Relaxed surfaces of TaHfBC (Cmcm)

Miller indices refer to the conventional cell with roughly a = 3.3 Å, b = 18.8 Å, c = 3.2 Å. A slab's termination, or an adsorbate's site, needn't be the most stable one. Unless it was free, the lattice is the bulk crystal's, which may come from another functional.

A (010) slab (4 B, 4 C, 4 Hf and 4 Ta atoms), relaxed in r2SCAN:
16
Lattice="3.2208 0 0 0 3.2981 0 0 0 31.8592" pbc="T T F"
B 0.805 0 7.833
Ta 2.416 1.649 8.134
C 2.416 1.649 10.234
Hf 0.805 0 10.313
C 0.805 0 12.546
Hf 2.416 1.649 12.543
Ta 0.805 0 14.68
B 2.416 1.649 15.334
B 0.805 1.649 16.525
Ta 2.416 0 17.179
C 2.416 0 19.313
Hf 0.805 1.649 19.316
Hf 2.416 0 21.546
C 0.805 1.649 21.625
Ta 0.805 1.649 23.725
B 2.416 0 24.026
